Relaxed structures from a DFT study of one Hf atom on free-standing monolayer h-BN with a four-atom hole (one N and its three neighbours)

They can include metastable forms and reference structures, such as a clean host or a free molecule. Learned potentials proposed many of the starting structures, and made any amorphous part.

A slab (B33HfN35), relaxed in r2SCAN+rVV10:
69
Lattice="14.9964 0 0 -7.4982 12.9873 0 0 0 14" pbc="T T F"
N -1.105 2.205 6.625
N 2.316 0.016 6.704
B 12.586 2.861 6.705
N 4.919 0.02 6.824
B 3.602 0.716 6.843
N 11.322 2.145 6.808
B 10.043 2.862 6.835
N -2.469 4.326 6.764
N 10.018 4.308 6.82
B 11.266 5.04 6.8
N -3.747 6.491 6.829
B -2.514 7.245 6.846
N -2.519 8.686 6.846
B -3.78 9.4 6.845
N -3.798 10.839 6.802
B -5.078 11.579 6.793
B -2.55 11.566 6.812
N 7.487 0.015 6.896
B 6.201 0.719 6.884
B 8.769 0.717 6.92
N 6.222 2.16 6.935
N 8.77 2.156 6.89
B 7.495 2.867 6.92
N 7.497 4.308 6.939
B 8.757 5.023 6.887
B -1.254 5.104 6.875
N -1.259 6.541 6.885
N 8.75 6.466 6.907
B 9.992 7.205 6.873
N 9.982 8.65 6.888
N -0.008 8.696 6.936
B -1.268 9.411 6.873
B 8.719 9.372 6.944
N -1.276 10.852 6.852
B -0.012 11.563 6.899
N 10.053 0.011 6.977
Hf 0.112 0.515 6.973
B 11.359 0.704 6.975
B 4.953 2.866 7.022
B 0.005 3.018 7.016
N -0.002 4.434 7.032
B 6.24 5.025 7.01
N 6.243 6.471 7.011
B 5.001 7.208 7.042
B 7.498 7.183 6.962
B -0.006 7.257 6.967
N 7.49 8.62 6.967
N 2.505 8.685 7.026
N 5.009 8.658 7.018
B 1.249 9.409 6.974
B 3.76 9.395 7.017
B 6.272 9.368 6.99
N 1.254 10.849 6.954
N 3.772 10.828 7.011
N 6.286 10.816 6.984
N 8.752 10.782 6.986
B 5.048 11.55 7.049
B 2.524 11.554 6.99
N 3.678 2.158 7.052
N 4.98 4.314 7.077
B 1.253 5.11 7.132
B 3.736 5.052 7.131
N 1.251 6.545 7.073
N 3.746 6.5 7.095
B 2.505 7.245 7.073
N 5.141 12.965 7.118
B 2.443 2.885 7.241
N 2.479 4.345 7.211
N 1.15 2.228 7.375

A slab (B33HfN35), relaxed in r2SCAN+rVV10:
69
Lattice="14.9964 0 0 -7.4982 12.9873 0 0 0 14" pbc="T T F"
N -5.027 12.862 6.546
B 3.689 0.673 6.627
N 7.492 0.005 6.72
N 10.005 0.024 6.743
N 12.538 0.053 6.716
B 6.226 0.717 6.704
B 5.022 11.592 6.735
N -2.517 12.968 6.661
B 8.738 0.737 6.756
B 11.262 0.757 6.797
N 3.679 2.114 6.763
N 6.209 2.163 6.751
N 8.718 2.181 6.818
B 4.936 2.861 6.8
B 7.458 2.898 6.83
B 3.76 9.407 6.837
N -1.218 10.81 6.811
N 1.267 10.827 6.784
N 3.758 10.85 6.767
N 6.294 10.961 6.767
B -2.464 11.527 6.775
B 0.017 11.545 6.761
B 2.512 11.559 6.754
N 11.212 2.186 6.94
B 9.963 2.908 6.931
N 4.962 4.314 6.895
N 7.465 4.344 6.928
B 6.213 5.062 6.937
B 4.991 7.244 6.946
N 2.512 8.66 6.887
N 5.024 8.709 6.89
B -1.23 9.367 6.945
B 1.263 9.378 6.872
B 6.279 9.492 6.922
N -3.673 10.779 6.924
B -4.899 11.487 6.928
B 2.387 2.77 6.962
N 2.454 4.261 7.012
N 9.961 4.35 7.045
B 3.704 5.019 6.954
B 8.713 5.076 7.028
N 1.248 6.473 7.046
N 3.74 6.486 6.956
N 6.236 6.521 6.987
B 2.495 7.208 6.963
N 0.017 8.647 6.958
Hf -7.05 12.779 6.951
N 1.132 2.016 7.118
B 1.228 5.013 7.096
B 11.216 5.064 7.137
N -1.25 6.48 7.137
N 8.723 6.526 7.11
B -2.497 7.203 7.13
B 0.004 7.2 7.053
B 7.483 7.27 7.073
N -2.476 8.64 7.065
N 7.502 8.734 7.112
B -3.72 9.36 7.081
B -0.032 2.829 7.244
B 12.453 2.882 7.179
N -0.026 4.302 7.198
N 12.462 4.336 7.2
B -1.265 5.034 7.196
N 11.23 6.508 7.155
B 9.98 7.243 7.155
N -5.001 8.692 7.19
B 8.753 9.468 7.234
N -6.159 10.924 7.318
N 13.678 2.224 7.454

A slab (B33HfN35, net moment 2 μB), relaxed in r2SCAN+rVV10:
69
Lattice="14.9964 0 0 -7.4982 12.9873 0 0 0 14" pbc="T T F"
N 12.429 0.051 6.511
N -5.026 12.848 6.708
N 7.482 0.006 6.815
N 9.978 0.029 6.757
B 3.685 0.668 6.769
B 6.219 0.72 6.827
B 8.722 0.743 6.826
B 11.226 0.77 6.788
N 1.267 10.828 6.845
N 3.767 10.868 6.807
B 0.017 11.545 6.847
B 2.509 11.567 6.783
B 5.042 11.609 6.777
N -2.521 12.966 6.803
N 3.682 2.116 6.88
N 6.206 2.167 6.88
N 8.71 2.187 6.926
B 4.939 2.868 6.923
B 1.268 9.38 6.939
B 3.774 9.42 6.918
N -1.216 10.805 6.919
N 6.318 11.01 6.931
B -2.459 11.523 6.912
N 11.205 2.187 7.035
B 2.4 2.785 7.046
B 7.454 2.904 6.96
N 4.964 4.322 7.016
B 2.502 7.217 7.043
N 0.022 8.643 7.034
N 2.52 8.669 6.957
N 5.036 8.735 7.02
B -1.225 9.362 7.046
B 9.954 2.909 7.051
N 2.459 4.269 7.086
N 7.464 4.35 7.076
B 3.713 5.034 7.051
B 6.215 5.075 7.075
N 1.253 6.472 7.113
N 3.749 6.5 7.055
N 6.24 6.533 7.131
B 0.009 7.196 7.126
B 5.001 7.268 7.071
B 6.292 9.54 7.083
N -3.662 10.77 7.083
B -4.886 11.477 7.096
Hf -7.06 12.721 7.083
N 1.137 2.032 7.19
B 12.46 2.855 7.245
N -0.028 4.29 7.227
N 9.962 4.347 7.191
B 1.228 5.014 7.151
B 8.712 5.081 7.181
N -1.245 6.468 7.221
B -2.491 7.194 7.247
B 7.485 7.283 7.229
N -2.468 8.63 7.189
B -3.71 9.35 7.233
B -0.036 2.82 7.262
N 12.471 4.308 7.305
B -1.261 5.023 7.267
B 11.223 5.05 7.272
N 8.726 6.529 7.271
N 11.239 6.494 7.297
B 9.989 7.236 7.313
N 7.507 8.748 7.277
N 13.691 2.102 7.429
N -4.988 8.681 7.355
B 8.765 9.458 7.404
N -6.14 10.911 7.489
